Relaxed structures: In0.5Al0.5As/In0.6875Ga0.3125As0.1875Sb0.8125 on InAs(110)

Each layer is strained to the substrate's lattice, and an alloy is one quasirandom cell.

Bulk In0.6875Ga0.3125As0.1875Sb0.8125, strained in its (110) plane (3 As, 5 Ga, 11 In and 13 Sb atoms), relaxed in r2SCAN+rVV10:
32
Lattice="8.6069 0 0 0 12.172 0 0 0 9.181" pbc="T T T"
In 4.283 6.214 1.143
Sb 6.4 10.623 1.073
Ga 4.254 12.081 1.136
In 0.029 0.047 1.233
Sb 2.039 4.644 1.189
Sb 6.589 4.689 1.198
Sb 2.184 10.509 1.16
Ga 0.052 6.312 1.253
Sb 4.297 1.325 3.346
In 2.085 2.977 3.406
In 6.529 2.973 3.418
As 0.118 7.652 3.357
In 6.559 9.111 3.407
As 0.011 1.418 3.461
Sb 4.206 7.692 3.467
Ga 2.063 9.155 3.503
In 0.025 6.284 5.646
Sb 2.13 4.517 5.709
Sb 6.492 4.544 5.707
In 4.298 6.168 5.748
As 2.086 10.429 5.697
In 4.174 12.022 5.743
In 0.102 12.13 5.65
Sb 6.49 10.515 5.81
Ga 2.11 9.248 7.942
Sb 0.019 1.422 8.012
Sb 4.282 7.771 8.013
Sb 4.272 1.384 8.127
In 2.135 3.12 8.078
In 6.464 3.097 8.075
Sb 0.017 7.676 8.123
Ga 6.488 9.175 8.064

A superlattice of the two layers (16 Al, 38 As, 10 Ga, 38 In and 26 Sb atoms), relaxed in r2SCAN:
128
Lattice="8.6069 0 0 0 12.172 0 0 0 34.619" pbc="T T T"
As 2.248 10.606 0.876
As 6.439 4.531 1.024
In 8.579 6.075 1.017
As 2.155 4.599 1.1
In 4.319 6.103 1.096
As 6.342 10.535 1.088
Al 4.306 11.987 1.076
In 8.587 11.985 1.086
As 4.3 1.268 3.096
In 2.188 2.907 3.113
In 6.413 2.912 3.117
As 8.493 7.72 3.077
In 2.181 9.099 3.076
Al 6.425 9.112 3.132
As 8.604 1.395 3.198
As 4.418 7.623 3.241
As 2.262 4.663 5.103
In 8.57 6.075 5.149
As 6.455 10.643 5.121
As 6.333 4.547 5.225
Al 4.33 6.086 5.173
As 2.146 10.743 5.195
Al 4.329 12.064 5.163
Al 8.574 12.086 5.161
As 8.494 1.508 7.051
In 2.181 2.934 7.105
Al 6.421 2.943 7.119
As 4.302 7.711 7.052
Al 2.177 9.142 7.104
Al 6.427 9.127 7.11
As 4.413 1.395 7.158
As 8.606 7.816 7.156
As 6.454 4.439 9.084
In 4.333 6.071 9.15
As 2.259 10.633 9.079
As 2.145 4.555 9.175
In 8.569 6.087 9.177
As 6.343 10.53 9.165
Al 4.332 12.05 9.152
In 8.574 12.053 9.15
As 4.301 1.266 11.223
In 2.191 2.922 11.234
In 6.419 2.909 11.242
Al 6.427 9.125 11.223
As 0.006 1.387 11.324
As 4.423 7.613 11.307
As 8.495 7.713 11.27
In 2.185 9.124 11.267
As 2.27 4.688 13.205
As 6.461 10.64 13.211
As 6.325 4.56 13.328
Al 4.332 6.099 13.258
In 8.571 6.055 13.343
Al 4.333 12.068 13.302
Al 8.576 12.072 13.288
As 2.146 10.745 13.399
As 8.502 1.554 15.125
As 4.305 7.736 15.122
In 2.168 2.954 15.184
Al 6.444 2.969 15.215
Al 6.45 9.086 15.155
As 4.403 1.457 15.263
Al 2.16 9.092 15.258
As 8.606 7.764 15.385
Ga 4.303 0.015 17.297
Sb 6.599 4.617 17.337
In 4.313 6.204 17.273
Sb 6.404 10.646 17.297
In 0.008 0.144 17.353
Sb 2.028 4.657 17.388
Ga 0.018 6.346 17.428
Sb 2.204 10.607 17.467
Sb 4.303 1.385 19.548
As 0.021 1.455 19.638
In 2.086 3.041 19.647
In 6.542 3.023 19.641
As 0.116 7.68 19.558
Sb 4.201 7.698 19.615
In 6.551 9.144 19.641
Ga 2.069 9.205 19.751
In 0.104 12.163 21.829
Sb 6.5 4.585 21.929
In 4.308 6.218 21.933
In 0.028 6.329 21.85
As 2.095 10.464 21.935
In 4.181 12.064 21.938
Sb 2.136 4.566 21.957
Sb 6.491 10.548 22.042
Sb 0.028 1.44 24.212
Sb 4.291 7.804 24.218
Ga 2.118 9.278 24.172
Sb 4.273 1.421 24.328
In 6.475 3.122 24.289
In 2.132 3.155 24.32
Sb 0.018 7.718 24.326
Ga 6.49 9.219 24.307
In 4.287 6.243 26.53
Sb 6.4 10.655 26.511
Ga 4.258 12.121 26.52
In 0.033 0.081 26.629
Sb 2.036 4.678 26.616
Sb 6.594 4.718 26.591
Ga 0.05 6.347 26.623
Sb 2.192 10.546 26.565
Sb 4.296 1.381 28.722
As 0.112 7.696 28.714
In 6.533 3.019 28.825
As 0.013 1.458 28.857
In 2.082 3.029 28.857
Sb 4.205 7.702 28.874
In 6.548 9.15 28.865
Ga 2.07 9.181 28.901
In 0.099 0.003 31.049
In 0.029 6.336 30.982
Sb 6.506 4.577 31.127
As 2.091 10.469 31.083
In 4.176 12.057 31.093
Sb 2.111 4.531 31.195
In 4.291 6.182 31.165
Sb 6.483 10.553 31.284
Ga 2.147 9.317 33.348
Sb 0.024 1.422 33.444
Sb 0.007 7.78 33.398
Sb 4.282 1.339 33.51
In 6.439 3.076 33.466
Sb 4.279 7.765 33.451
In 2.17 3.122 33.587
Ga 6.441 9.243 33.589
